Relaxed structures: amorphous SiO2/HfO2 with an oxide layer of 75% Mg and 25% Po

Each slab has the added oxide between SiO2 below and HfO2 above. Learned potentials melted, quenched and relaxed it. DFT then relaxed only its middle, for up to 12 steps.

A slab (Hf24Mg6O106Po2Si24), relaxed in r2SCAN:
162
Lattice="10.5 0 0 0 10.5 0 0 0 28" pbc="T T F"
O 4.016 4.548 5.128
O 1.372 5.433 5.247
O 9.2 5.596 5.2
O 5.059 8.904 5.209
O 6.581 5.103 5.334
O 3.246 7.139 5.307
O 7.426 7.683 5.373
O 7.062 10.428 5.446
O 5.934 2.507 5.492
O 8.515 2.015 5.595
O 2.529 9.743 5.586
Si 2.9 5.617 5.715
O 0.161 3.307 5.768
Si 5.436 4.038 5.799
Si 7.759 6.128 5.782
O 0.315 0.647 5.898
Si 0.003 4.905 5.921
Si 3.629 8.592 5.879
Si 6.535 8.962 5.875
Si 7.073 1.446 6.025
Si 9.963 1.967 6.298
Si 1.467 10.311 6.671
O 2.956 5.472 7.341
O 5.168 4.098 7.415
O 7.894 6.068 7.393
O 0.84 8.974 7.389
O 10.377 5.223 7.52
O 3.792 8.636 7.515
O 6.391 8.9 7.514
O 7.075 1.338 7.644
O 2.117 0.875 7.744
O 9.82 1.981 7.918
O 5.305 6.587 7.874
Si 4.356 5.309 8.139
O 4.625 1.343 8.223
Si 5.158 8.145 8.256
Si 9.157 5.873 8.373
Si 3.127 1.46 8.825
Si 0.025 8.802 8.823
Si 6.095 1.583 8.903
O 9.747 7.346 8.924
O 9.49 10.088 8.976
O 2.623 2.959 9.175
Si 9.824 1.169 9.339
O 6.521 3.044 9.524
O 8.696 4.807 9.519
O 4.013 5.094 9.69
O 4.985 8.262 9.828
O 1.136 9.007 10.02
O 3.098 0.513 10.132
O 6.171 0.524 10.142
O 8.844 2.151 10.182
Si 7.95 3.494 10.174
Si 2.773 4.169 10.25
O 0.608 1.032 10.352
O 1.467 5.087 10.545
Si 1.715 10.365 10.756
O 6.573 6.411 11.089
Si 5.485 7.651 11.261
Si 6.399 0.04 11.68
O 3.378 3.591 11.654
O 7.682 3.929 11.731
O 6.289 8.922 11.922
O 7.868 0.562 12.14
O 4.182 7.191 12.101
Hf 0.476 5.82 12.153
Si 7.363 5.516 12.252
O 2.172 10.173 12.284
O 8.847 6.092 12.584
O 5.379 0.64 12.834
Mg 4.026 5.336 12.819
O 1.004 7.759 12.803
O 0.151 4.101 12.955
O 9.469 9.271 13.006
Po 3.515 1.851 13.128
Mg 2.929 8.445 13.116
O 6.204 5.318 13.409
O 2.092 5.656 13.414
Si 8.511 10.483 13.528
Mg 9.11 3.152 13.71
Si 0.142 8.612 13.87
O 9.48 1.199 14.027
O 3.865 3.782 14.132
O 1.748 2.072 14.28
Hf 1.549 4.072 14.548
Mg 5.845 3.848 14.63
O 7.453 9.924 14.578
O 4.127 8.646 14.695
Mg 5.536 10.389 14.686
O 0.966 9.624 14.847
O 7.594 3.09 14.914
O 10.087 7.592 15.06
O 4.471 1.59 15.214
O 10.384 3.387 15.363
Hf 0.239 1.378 15.658
Po 7.869 7.242 15.791
O 2.416 4.26 16.421
O 8.573 5.349 16.385
O 9.677 10.223 16.525
O 5.678 3.809 16.649
Hf 4.306 8.254 16.622
O 5.663 9.725 16.588
Hf 3.874 2.776 16.737
Hf 0.419 8.59 16.733
Hf 7.839 3.288 16.844
O 6.089 6.927 16.806
O 1.884 1.459 16.913
O 2.376 9.051 16.955
O 9.544 2.145 17.302
O 8.924 7.699 17.483
O 3.715 6.61 17.605
O 0.775 6.744 17.636
O 7.194 1.612 17.845
Mg 5.514 5.388 18.099
Hf 2.461 0.108 18.237
Hf 5.822 0.218 18.245
O 4.151 1.435 18.168
Hf 2.292 5.369 18.152
Hf 9.483 5.753 18.246
Hf 9.027 0.45 18.254
O 7.721 4.513 18.606
O 0.488 9.812 18.649
O 3.901 4.155 18.653
O 0.435 4.447 18.691
O 4.148 9.427 18.709
O 7.535 9.689 18.755
O 2.285 0.302 20.338
O 5.788 0.301 20.336
O 9.285 0.302 20.341
O 2.287 5.55 20.327
O 9.287 5.55 20.325
O 5.789 5.551 20.326
O 2.287 3.021 20.526
O 5.784 3.022 20.526
O 9.285 3.023 20.527
O 2.287 8.276 20.531
O 5.785 8.275 20.53
O 9.287 8.275 20.531
Hf 0.536 4.136 20.808
Hf 4.036 4.135 20.81
Hf 7.535 4.137 20.808
Hf 0.536 9.39 20.823
Hf 4.037 9.388 20.821
Hf 7.536 9.389 20.822
Hf 2.286 1.553 21.921
Hf 5.785 1.55 21.92
Hf 9.284 1.554 21.922
Hf 2.286 6.798 21.913
Hf 5.785 6.798 21.913
Hf 9.285 6.796 21.913
O 0.537 0.256 22.298
O 4.04 0.254 22.295
O 7.534 0.255 22.297
O 0.536 2.698 22.337
O 4.034 2.696 22.341
O 7.534 2.698 22.339
O 0.536 5.502 22.283
O 4.037 5.502 22.283
O 7.538 5.503 22.283
O 0.536 7.942 22.342
O 4.035 7.942 22.343
O 7.534 7.943 22.341

A slab (Hf24Mg6O106Po2Si24), relaxed in r2SCAN:
162
Lattice="10.5 0 0 0 10.5 0 0 0 29" pbc="T T F"
O 6.726 3.791 5.411
O 4.233 2.712 5.481
O 1.91 1.123 5.87
O 9.252 4.657 5.907
Si 5.255 3.833 6.096
O 4.84 5.424 6.075
O 0.233 6.815 6.224
O 0.331 9.541 6.246
Si 3.357 1.663 6.397
Si 7.985 3.82 6.439
O 4.16 0.255 6.625
O 8.543 8.26 6.7
O 8.288 2.269 6.758
Si 10.364 5.351 6.862
Si 10.164 8.204 6.859
Si 1.011 0.326 6.972
O 1.026 4.237 7.005
O 6.202 9.382 7.099
O 4.175 7.852 7.231
Si 4.406 6.244 7.441
Si 4.647 9.438 7.478
O 10.489 1.35 7.677
O 2.946 2.609 7.678
O 5.408 3.419 7.693
O 7.623 4.59 7.829
O 3.037 5.492 7.831
Si 7.622 9.087 7.753
Si 8.918 1.454 7.996
Si 2.288 4.052 8.006
O 8.337 10.475 8.089
O 1.908 10.267 8.196
O 9.9 5.67 8.395
O 10.433 8.205 8.473
O 5.475 5.844 8.649
Si 6.268 4.406 8.682
O 4.267 9.809 9.019
O 7.386 8.302 9.138
O 8.599 2.178 9.393
O 1.563 3.855 9.445
Si 10.288 6.881 9.401
Si 2.859 10.408 9.556
O 1.203 6.637 10.131
O 6.678 3.93 10.174
O 3.295 1.321 10.253
O 9.512 4.188 10.526
Si 8.206 3.203 10.581
O 9.214 7.156 10.569
Si 7.673 7.688 10.605
Si 0.542 3.647 10.669
O 3.569 5.596 10.792
O 2.244 9.541 10.803
O 6.721 6.579 11.146
Mg 5.322 5.418 11.312
Si 2.124 5.946 11.251
O 0.691 2.301 11.495
O 7.587 8.946 11.688
Si 3.805 1.634 11.798
O 1.184 4.683 11.822
O 7.997 2.631 12.012
O 5.245 1.119 12.17
O 3.454 3.139 12.295
Si 2.132 9.815 12.408
O 2.159 6.795 12.637
O 2.597 0.864 12.726
Mg 6.897 1.511 12.978
O 0.657 9.58 12.997
Hf 1.638 2.996 13.218
Si 7.503 8.937 13.274
O 3.255 8.966 13.26
O 4.822 6.766 13.456
Si 3.258 7.388 13.644
O 8.326 10.195 13.808
O 7.581 7.356 13.887
O 10.375 2.115 14.056
O 6.003 9.074 14.082
Hf 10.279 0.233 14.411
Si 5.999 7.397 14.416
O 1.249 4.72 14.487
Po 10.123 5.867 14.658
O 7.062 2.373 14.752
O 2.55 2.584 15.037
O 2.832 7.12 15.152
Mg 8.919 2.607 15.367
O 1.498 0.021 15.469
O 5.046 3.987 15.52
O 4.885 1.267 15.744
Si 5.861 2.609 15.803
Mg 5.499 9.955 15.798
O 0.041 7.39 15.864
O 9.4 4.464 15.995
O 5.773 7.148 15.957
Mg 1.851 8.6 15.987
Po 3.139 4.548 16.14
O 9.319 0.769 16.164
Hf 2.945 1.083 16.387
O 3.728 9.308 16.609
O 6.49 2.633 17.284
O 3.049 2.935 17.431
O 6.182 9.392 17.516
Hf 4.763 7.84 17.647
O 1.215 5.541 17.668
O 3.918 5.936 17.724
O 0.877 9.289 17.67
O 0.301 2.445 17.851
Hf 9.937 0.415 18.023
Mg 10.167 7.663 18.018
Hf 10.022 4.392 18.072
O 8.931 6.182 18.365
O 2.801 0.717 18.455
O 8.934 9.133 18.478
O 8.264 0.977 18.96
O 8.335 3.866 19.074
Hf 6.847 2.433 19.206
Hf 1.964 2.586 19.219
O 3.398 7.96 19.175
Hf 7.172 9.642 19.178
Hf 2.39 5.944 19.267
Hf 2.02 9.445 19.29
Hf 7.286 5.69 19.37
O 6.235 7.524 19.373
O 3.079 4.162 19.676
O 5.937 4.244 19.742
O 0.85 7.622 19.72
O 0.654 0.591 19.765
O 5.868 0.696 19.768
O 0.566 4.175 19.787
O 1.878 2.421 21.379
O 7.128 2.424 21.378
O 1.875 5.912 21.38
O 7.127 5.914 21.38
O 1.873 9.412 21.376
O 7.123 9.417 21.375
O 4.6 2.414 21.579
O 9.848 2.416 21.573
O 4.598 5.912 21.579
O 9.848 5.915 21.576
O 4.595 9.41 21.573
O 9.847 9.416 21.567
Hf 0.461 0.665 21.858
Hf 5.709 0.662 21.86
Hf 0.464 4.165 21.863
Hf 5.714 4.164 21.866
Hf 0.46 7.664 21.859
Hf 5.709 7.662 21.862
Hf 3.125 2.411 22.966
Hf 8.376 2.413 22.962
Hf 3.124 5.909 22.968
Hf 8.375 5.914 22.965
Hf 3.123 9.408 22.963
Hf 8.375 9.414 22.958
O 1.827 0.666 23.332
O 7.078 0.668 23.332
O 1.831 4.164 23.34
O 7.081 4.167 23.342
O 1.827 7.661 23.335
O 7.079 7.669 23.333
O 4.268 0.656 23.386
O 9.52 0.662 23.383
O 4.273 4.16 23.392
O 9.523 4.163 23.386
O 4.269 7.662 23.39
O 9.52 7.668 23.384

A slab (Hf24Mg6O106Po2Si24), relaxed in r2SCAN:
162
Lattice="10.5 0 0 0 10.5 0 0 0 29" pbc="T T F"
O 2.177 1.953 5.224
O 4.917 3.121 5.486
O 10.025 1.533 5.642
O 7.594 2.522 5.738
O 1.139 9.95 5.744
O 7.888 10.375 5.871
Si 1.027 1.058 6.002
Si 3.613 2.255 5.997
O 4.228 0.771 6.171
Si 8.544 1.323 6.287
Si 6.32 3.353 6.323
O 6.665 4.953 6.33
O 7.317 7.693 6.268
O 0.892 7.412 6.483
O 9.104 5.886 6.604
O 3.289 8.769 6.622
O 0.946 4.78 6.825
Si 1.653 8.799 6.791
Si 7.544 6.204 6.911
Si 7.343 9.203 6.871
Si 0.102 6.146 7.132
Si 4.272 9.977 7.141
O 3.107 3.1 7.297
O 5.803 9.532 7.263
O 1.308 1.248 7.608
O 6.145 2.661 7.801
Si 2.081 4.221 7.832
O 8.712 1.345 7.931
O 3.034 5.487 8.188
O 8.376 9.32 8.151
O 1.35 9.315 8.333
O 3.615 0.023 8.526
O 7.179 6.339 8.49
Si 2.012 0.276 8.719
O 10.498 6.438 8.712
Si 8.544 0.18 9.055
O 1.273 3.571 9.085
Si 5.719 3.17 9.305
O 5.058 4.631 9.362
O 7.059 0.36 9.721
Si 3.733 5.483 9.704
O 4.644 2.158 10.015
Si 7.343 6.918 10.019
O 6.455 8.278 9.979
O 7.056 3.242 10.193
O 9.568 10.364 10.242
O 1.719 0.484 10.264
Si 10.359 6.547 10.323
O 3.982 6.945 10.318
Mg 0.566 9.252 10.336
O 8.895 7.239 10.432
Si 1.281 4.045 10.635
Si 6.463 9.704 10.703
O 2.744 4.728 10.78
O 0.052 5.05 10.937
O 0.938 7.549 10.934
O 4.966 10.229 11.082
O 6.894 6.018 11.246
Si 4.706 1.307 11.392
O 1.153 2.758 11.601
O 8.628 1.834 11.698
Si 7.369 2.782 11.709
Si 1.7 1.261 11.762
O 7.393 9.617 12.008
O 3.272 1.338 12.168
O 5.978 1.918 12.244
Po 3.457 7.822 12.155
O 0.717 0.265 12.546
Hf 9.098 0.1 12.575
O 5.099 4.892 12.644
Si 6.606 5.37 12.736
O 7.519 3.973 12.768
O 5.198 7.887 12.97
O 2.547 6.47 13.328
Mg 7.061 8.308 13.554
O 9.044 9.012 13.827
Mg 3.898 4.509 13.971
O 7.13 6.273 13.978
O 8.223 1.115 14.144
Mg 6.12 1.686 14.309
O 5.572 10.395 14.405
O 4.439 2.712 14.764
O 9.813 2.87 15.244
Hf 2.127 6.931 15.347
O 3.254 8.72 15.291
O 0.86 5.256 15.436
O 3.838 5.721 15.437
Si 8.988 1.505 15.516
O 1.975 1.731 15.554
O 0.631 8.326 15.561
O 7.052 8.492 15.573
Mg 1.709 10.136 15.655
Hf 9.195 8.748 15.829
Hf 5.137 9.273 15.823
O 10.043 0.335 15.991
Si 3.471 2.187 15.974
Mg 7.038 6.434 16.06
O 7.682 1.709 16.524
O 4.081 0.771 16.617
Po 0.478 3.757 16.645
O 6.216 4.589 16.966
O 8.818 7.087 16.976
O 3.406 3.432 17.057
O 5.428 7.117 17.202
Hf 4.257 5.284 17.291
O 2.444 6.633 17.367
O 9.159 4.225 17.46
O 1.898 9.689 17.677
O 8.965 9.59 17.793
Hf 7.443 3.348 17.854
O 5.565 9.744 17.898
Hf 0.224 0.126 18.51
Hf 3.576 0.092 18.479
Hf 7.337 0.167 18.531
O 6.044 1.91 18.601
O 9.081 1.591 18.695
O 2.004 1.444 18.765
Hf 8.97 7.475 18.959
Hf 1.897 7.58 19.031
Hf 5.57 7.731 19.092
O 4.109 5.955 19.265
O 7.396 6.132 19.294
O 0.369 6.157 19.285
O 3.703 8.678 19.312
O 0.237 8.755 19.344
O 7.332 8.754 19.437
O 7.464 3.482 20.012
O 0.429 3.404 20.172
O 3.91 3.393 20.184
O 0.276 0.843 20.43
O 4.031 0.869 20.353
O 7.382 0.877 20.44
Hf 2.169 2.445 20.597
Hf 5.647 2.44 20.602
Hf 9.221 2.428 20.642
O 2.148 6.873 21.013
O 5.65 6.872 21.007
O 9.162 6.869 21.012
Hf 0.42 5.335 21.211
Hf 3.92 5.339 21.21
Hf 7.425 5.336 21.209
O 2.169 4.35 21.708
O 9.168 4.346 21.717
O 5.67 4.352 21.706
O 2.153 9.443 21.689
O 5.658 9.445 21.677
O 9.153 9.439 21.692
Hf 0.399 0.042 22.237
Hf 3.9 0.044 22.226
Hf 7.401 0.044 22.238
O 2.159 1.38 22.392
O 5.657 1.38 22.394
O 9.16 1.376 22.41
Hf 2.156 7.775 22.818
Hf 5.656 7.78 22.813
Hf 9.159 7.772 22.82
O 7.41 6.527 22.947
O 0.41 6.521 22.956
O 3.909 6.525 22.95
O 0.405 8.962 23.538
O 3.912 8.966 23.529
O 7.399 8.965 23.538

A slab (Hf24Mg6O106Po2Si24), relaxed in r2SCAN:
162
Lattice="10.5 0 0 0 10.5 0 0 0 28" pbc="T T F"
O 7.251 0.693 5.046
O 4.544 0.043 5.13
O 0.292 7.362 5.077
O 1.915 9.595 5.201
O 9.718 9.804 5.162
O 3.735 7.748 5.271
O 5.562 2.706 5.52
O 0.119 4.393 5.494
Si 0.486 8.895 5.646
Si 5.759 1.071 5.683
Si 3.477 9.357 5.652
Si 8.717 0.44 5.778
O 9.642 1.796 5.776
O 4.323 5.068 5.776
Si 0.344 5.976 5.973
Si 3.5 6.407 6.233
Si 5.507 4.121 6.392
Si 10.071 3.192 6.489
O 6.832 5.11 6.523
O 1.92 6.02 6.451
O 9.479 6.137 6.903
O 8.28 10.356 7.249
O 5.866 0.78 7.279
O 8.721 3.647 7.253
O 0.529 8.757 7.28
O 3.595 9.379 7.28
Si 8.234 5.179 7.39
O 0.654 3.058 7.705
O 4.152 6.838 7.66
O 6.113 8.684 7.666
O 5.189 3.599 7.9
Si 6.819 10.139 7.933
Si 4.563 8.34 8.084
O 0.574 0.648 8.276
O 2.978 2.112 8.359
Si 1.395 2.015 8.619
Si 0.458 9.596 8.652
O 7.8 5.463 8.936
Si 4.255 2.909 9.026
O 9.57 9.53 9.534
O 7.141 10.455 9.492
O 4.51 8.518 9.634
O 1.529 8.911 9.674
O 4.998 1.792 9.914
O 1.079 2.576 10.1
O 3.736 4.098 10.056
Si 8.576 0.086 10.234
O 9.19 1.576 10.392
Si 8.025 5.052 10.487
O 9.421 4.174 10.573
Si 10.175 2.764 10.929
Si 1.57 8.248 11.192
Si 4.539 8.607 11.247
O 8.448 6.447 11.297
O 0.838 6.779 11.306
Si 4.635 1.272 11.421
O 6.879 4.343 11.355
O 4.509 10.205 11.525
O 3.101 7.962 11.653
O 3.156 1.899 11.834
O 8.243 10.181 11.793
Po 2.87 3.857 11.886
O 5.779 7.91 11.907
O 0.89 9.254 12.232
O 5.726 1.891 12.397
O 0.274 2.891 12.395
Mg 7.523 8.124 12.483
Po 9.909 6.059 12.69
Si 8.059 0.681 13.113
O 8.117 2.284 13.109
Hf 6.497 3.562 13.186
O 4.392 4.202 13.202
O 9.358 7.854 13.343
O 8.111 5.325 13.824
O 6.835 10.327 13.787
O 9.289 0.339 14.122
Mg 0.009 2.108 14.129
Hf 0.353 9.374 14.143
O 4.035 0.195 14.33
O 1.33 0.628 14.428
Si 5.557 0.34 14.75
O 5.956 1.887 15.117
O 0.201 3.773 15.1
O 6.234 4.533 15.104
O 6.595 7.207 15.142
Si 7.32 5.772 15.206
O 1.954 8.633 15.246
Mg 4.265 4.794 15.327
O 2.397 5.407 15.447
O 9.743 8.797 15.746
Mg 8.038 9.858 15.685
Hf 2.656 0.028 15.79
O 5.877 9.726 15.897
Si 1.097 4.626 16.1
O 8.145 5.795 16.639
O 0.489 6.08 16.751
O 4.428 6.409 16.755
Hf 2.411 7.197 16.835
O 1.03 0.712 16.997
O 7.671 0.894 17.023
O 4.138 1.036 16.994
O 4.336 3.724 17.009
Hf 5.77 8.01 16.965
Hf 5.806 2.245 17.162
O 7.731 8.527 17.238
O 3.664 8.9 17.253
O 1.381 3.764 17.439
Hf 9.602 7.634 17.392
Mg 10.482 2.351 17.697
O 1.076 8.329 17.861
O 6.35 3.778 18.405
O 9.42 3.779 18.444
Hf 4.513 5.125 18.439
Hf 7.948 4.959 18.581
Hf 7.735 10.181 18.604
Hf 4.293 10.356 18.631
Mg 0.587 5.045 18.738
O 2.666 6.124 18.734
O 5.9 9.113 18.718
Hf 0.674 10.178 18.665
O 9.438 9.073 18.837
O 6.061 6.353 18.891
O 9.648 1.051 19.045
O 5.909 1.151 18.996
O 9.471 6.365 19.062
O 2.496 0.615 19.169
O 0.785 5.117 20.706
O 4.285 5.115 20.704
O 7.782 5.118 20.707
O 0.786 10.368 20.703
O 4.283 10.364 20.705
O 7.782 10.367 20.702
O 0.785 2.394 20.899
O 4.284 2.391 20.9
O 7.783 2.394 20.898
O 0.783 7.643 20.898
O 4.284 7.64 20.899
O 7.783 7.642 20.899
Hf 2.533 1.277 21.19
Hf 6.033 1.277 21.19
Hf 9.534 1.28 21.186
Hf 2.532 6.526 21.188
Hf 6.033 6.526 21.19
Hf 9.533 6.528 21.19
Hf 0.785 3.863 22.29
Hf 4.285 3.862 22.288
Hf 7.784 3.862 22.29
Hf 0.785 9.113 22.286
Hf 4.284 9.11 22.288
Hf 7.784 9.113 22.286
O 2.534 2.713 22.717
O 6.034 2.713 22.716
O 9.534 2.715 22.714
O 2.534 5.154 22.661
O 6.031 5.153 22.662
O 9.534 5.156 22.663
O 2.533 7.962 22.713
O 6.034 7.963 22.715
O 9.534 7.966 22.714
O 2.533 10.403 22.662
O 6.034 10.404 22.661
O 9.533 10.406 22.656

A slab (Hf24Mg6O106Po2Si24), relaxed in r2SCAN:
162
Lattice="10.5 0 0 0 10.5 0 0 0 28" pbc="T T F"
O 6.674 5.241 5.071
O 9.338 4.465 5.211
O 5.724 2.921 5.315
O 8.583 6.984 5.3
O 5.652 0.36 5.444
O 3.814 4.537 5.526
O 0.122 8.522 5.542
O 7.84 9.416 5.538
O 0.932 2.723 5.587
Si 8.158 5.497 5.7
O 5.369 8.294 5.691
O 1.144 0.239 5.785
Si 5.435 4.437 5.769
O 3.397 1.702 5.878
O 3.029 6.829 5.907
Si 9.041 8.372 5.956
Si 5.002 1.686 6.061
Si 6.322 9.556 6.104
Si 0.051 3.935 6.165
Si 1.845 1.586 6.287
O 1.177 5.092 6.387
O 2.973 9.179 6.432
Si 1.333 9.261 6.389
Si 2.759 5.348 6.488
Si 4.019 7.942 6.522
O 5.596 4.886 7.332
O 8.157 5.403 7.328
O 5.412 1.902 7.606
O 9.838 3.473 7.56
O 8.956 8.503 7.578
O 6.14 9.698 7.722
O 1.737 1.59 7.907
O 0.969 8.95 7.946
O 4.577 7.365 7.959
O 3.217 5.222 8.071
Si 8.679 4.283 8.378
Si 4.744 5.787 8.384
O 9.903 0.354 8.64
Si 9.995 9.21 8.591
O 7.448 3.324 8.836
Si 6.166 2.343 8.962
Si 0.832 1.111 9.196
Si 6.016 9.952 9.31
O 6.559 0.947 9.68
O 9.244 4.815 9.805
O 5.37 5.769 9.829
O 4.454 9.828 9.753
O 5.155 3.145 9.948
O 1.79 10.479 9.971
O 9.637 8.627 10.056
O 6.964 8.954 10.128
O 0.614 2.219 10.33
Si 3.225 10.267 10.713
Si 5.487 4.484 10.803
Si 8.253 8.355 10.891
O 8.004 6.769 10.966
Si 8.374 5.244 11.156
O 7.01 4.391 11.311
O 3.513 1.162 11.49
Mg 0.179 3.645 11.633
O 4.41 4.707 11.924
O 3.017 9.171 11.929
Mg 1.617 1.681 12.1
O 2.011 3.672 12.393
O 9.317 4.819 12.375
O 8.377 8.851 12.403
Mg 4.679 1.428 12.966
O 10.242 2.179 13.012
Si 3.307 4.334 13.048
Si 2.855 9.691 13.475
O 1.741 0.348 13.593
Mg 8.551 3.706 13.844
O 4.143 3.138 13.895
O 3.134 5.646 13.959
O 5.7 7.911 14.013
O 4.271 10.315 14.011
O 6.678 4.173 14.116
Hf 8.58 8.418 14.322
O 6.028 1.609 14.412
O 2.587 8.423 14.499
Hf 10.48 1.294 14.74
O 10.159 9.581 14.675
Si 5.642 3.188 14.761
Po 4.298 7.086 15.045
O 8.87 2.441 15.274
O 8.651 6.697 15.264
O 1.332 2.627 15.354
O 7.533 9.608 15.428
Hf 5.694 10.391 15.539
Mg 0.999 8.558 15.72
O 5.159 3.342 16.288
Po 2.807 2.413 16.731
O 4.917 8.672 16.721
O 4.479 0.734 16.92
O 7.294 4.413 16.895
O 1.895 0.537 16.952
O 7.054 0.941 17.003
O 9.746 0.899 17.086
O 9.76 4.5 17.064
O 10.072 8.33 17.053
Hf 8.382 2.707 17.245
O 3.572 5.122 17.235
Hf 8.303 6.128 17.212
O 2.303 7.702 17.17
O 7.511 7.983 17.484
Hf 8.347 9.797 17.496
Mg 3.202 9.645 17.651
Si 2.928 6.379 17.987
Hf 5.581 4.262 18.151
O 1.496 2.77 18.368
O 6.429 6.092 18.454
Hf 0.552 0.82 18.639
Hf 5.791 8.109 18.639
Hf 5.643 1.045 18.658
O 6.838 2.753 18.713
Hf 0.275 4.393 18.702
Hf 0.517 7.983 18.733
O 1.552 6.037 18.797
O 6.899 9.868 18.938
O 4.293 2.7 18.966
O 9.497 6.287 19.012
O 4.04 6.841 19.049
O 1.613 9.628 18.961
O 9.529 2.741 19.063
O 9.594 9.773 19.14
O 4.395 9.781 19.154
O 5.416 4.531 20.747
O 0.173 1.036 20.757
O 5.422 1.028 20.752
O 0.167 4.545 20.754
O 0.175 8.05 20.764
O 5.423 8.026 20.755
O 2.892 1.034 20.949
O 2.887 4.534 20.94
O 8.139 4.54 20.947
O 8.143 1.035 20.953
O 2.893 8.037 20.952
O 8.145 8.039 20.959
Hf 4.003 2.785 21.229
Hf 9.252 2.789 21.234
Hf 4.007 6.283 21.23
Hf 9.257 6.289 21.243
Hf 4.008 9.784 21.236
Hf 9.261 9.789 21.248
Hf 1.419 1.038 22.342
Hf 6.668 1.032 22.34
Hf 1.419 4.537 22.337
Hf 6.665 4.533 22.335
Hf 1.425 8.039 22.347
Hf 6.67 8.031 22.343
O 0.119 2.796 22.708
O 5.368 2.784 22.706
O 0.126 6.293 22.717
O 5.372 6.276 22.709
O 0.124 9.797 22.728
O 5.373 9.78 22.713
O 2.562 2.788 22.759
O 7.81 2.785 22.759
O 2.569 6.283 22.758
O 7.815 6.282 22.768
O 2.568 9.789 22.764
O 7.814 9.785 22.77

A slab (Hf24Mg6O106Po2Si24), relaxed in r2SCAN:
162
Lattice="10.5 0 0 0 10.5 0 0 0 28" pbc="T T F"
O 9.456 5.36 5.08
O 6.75 5.894 5.101
O 4.896 7.964 5.075
O 4.37 0.25 5.376
O 0.571 7.324 5.376
O 1.628 4.806 5.462
O 4.18 5.397 5.534
O 2.514 9.02 5.477
Si 5.356 6.507 5.694
O 6.089 2.103 5.842
O 3.513 2.834 5.821
Si 0.357 5.767 5.815
Si 4.083 9.208 5.8
O 0.042 10.028 5.83
Si 8.049 5.33 5.906
Si 1.043 8.726 6.036
Si 3.06 4.377 6.134
Si 4.574 1.642 6.194
O 7.927 3.803 6.415
O 8.487 1.21 6.612
Si 7.349 2.369 6.823
Si 9.803 0.37 7.034
O 8.207 6.273 7.227
O 5.62 6.753 7.277
O 0.142 5.611 7.436
O 4.476 9.098 7.381
O 1.114 8.47 7.628
O 0.369 1.413 7.738
O 4.504 1.344 7.798
O 2.906 4.525 7.758
Si 4.758 7.742 8.214
O 9.441 9.755 8.162
Si 9.351 6.058 8.341
O 6.78 2.412 8.359
O 3.315 7.041 8.381
Si 0.017 8.71 8.786
Si 5.509 1.681 9.033
Si 3.061 5.562 9.038
O 9.697 7.405 9.225
O 8.969 4.812 9.252
Si 0.653 1.091 9.374
O 2.04 1.856 9.601
O 5.223 8.112 9.73
O 0.834 9.821 9.717
O 1.685 5.654 9.929
O 6.137 0.511 9.963
O 4.573 2.604 9.977
O 4.383 5.243 9.997
O 10.087 1.309 10.536
Si 3.227 2.054 10.683
O 7.067 5.634 10.737
Si 8.515 4.829 10.815
O 3.6 0.543 11.156
Si 5.527 5.368 11.196
Si 0.884 6.101 11.31
Si 4.894 8.195 11.336
O 0.784 7.731 11.435
O 8.236 3.485 11.548
O 9.848 5.571 11.462
Si 6.452 0.278 11.553
Po 10.157 9.463 11.728
O 8.006 0.223 11.924
O 2.765 2.951 11.915
O 3.392 8.629 11.879
O 5.103 6.735 11.982
O 5.85 9.324 11.973
Mg 8.998 1.906 12.091
O 1.343 0.028 12.248
O 5.498 4.138 12.265
Si 2.956 10.135 12.299
O 5.707 1.457 12.428
O 1.8 5.531 12.511
Si 5.904 2.877 13.239
Hf 2.587 4.003 13.579
O 0.031 9.199 13.751
O 3.153 0.064 13.859
O 9.748 1.309 13.85
O 7.294 2.571 14.021
O 8.745 7.232 14.003
O 4.594 2.925 14.323
Hf 1.077 0.765 14.418
O 1.615 2.647 14.612
O 3.544 5.473 14.686
Si 9.449 8.421 14.742
Po 1.973 6.971 14.792
O 1.015 5.176 14.936
O 6.544 4.989 14.982
Mg 8.275 5.665 14.958
Mg 4.502 0.967 15.094
O 8.499 9.617 15.313
Hf 8.252 1.329 15.352
Hf 4.985 4.593 15.891
O 0.064 8.036 15.899
O 6.31 0.794 16.02
O 0.663 0.318 16.245
O 9.221 2.737 16.413
O 2.763 7.605 16.465
Hf 0.394 4.125 16.638
O 9.307 5.519 16.565
O 3.562 0.701 16.757
Mg 7.197 9.509 16.915
O 8.608 0.479 17.389
O 5.15 3.221 17.442
O 5.214 5.839 17.409
Hf 9.974 9.437 17.436
O 1.674 2.791 17.52
O 1.696 5.381 17.632
O 8.503 8.111 17.659
Hf 1.965 0.893 18.042
O 5.633 9.5 18.006
Hf 5.245 0.957 18.065
Hf 1.905 7.271 18.299
O 1.281 9.298 18.264
O 7.664 4.169 18.427
Hf 8.834 5.992 18.446
Hf 8.835 2.34 18.472
O 10.114 4.088 18.603
Mg 5.361 7.7 18.64
Hf 5.841 4.59 18.819
O 0.055 1.393 19.067
O 3.582 1.439 19.149
O 6.94 1.705 19.063
O 6.923 6.519 19.144
O 0.039 6.889 19.104
Mg 1.516 4.033 19.182
O 3.607 7.031 19.174
O 1.803 0.131 20.739
O 5.313 0.131 20.74
O 8.804 0.129 20.743
O 1.803 5.381 20.739
O 5.31 5.382 20.741
O 8.804 5.378 20.743
O 1.802 2.654 20.932
O 5.305 2.656 20.933
O 8.802 2.654 20.939
O 1.805 7.906 20.931
O 5.307 7.906 20.935
O 8.805 7.905 20.937
Hf 0.052 1.539 21.226
Hf 3.555 1.542 21.223
Hf 7.054 1.538 21.228
Hf 0.054 6.79 21.224
Hf 3.555 6.792 21.223
Hf 7.056 6.789 21.227
Hf 1.804 4.126 22.321
Hf 5.305 4.125 22.323
Hf 8.803 4.125 22.326
Hf 1.806 9.375 22.321
Hf 5.308 9.375 22.323
Hf 8.806 9.374 22.326
O 0.055 0.167 22.698
O 3.556 0.168 22.691
O 7.055 0.166 22.702
O 3.552 2.978 22.747
O 0.053 5.417 22.697
O 3.553 5.418 22.693
O 7.054 5.416 22.7
O 0.058 8.227 22.749
O 3.555 8.228 22.748
O 0.055 2.977 22.75
O 7.051 2.975 22.753
O 7.056 8.224 22.752
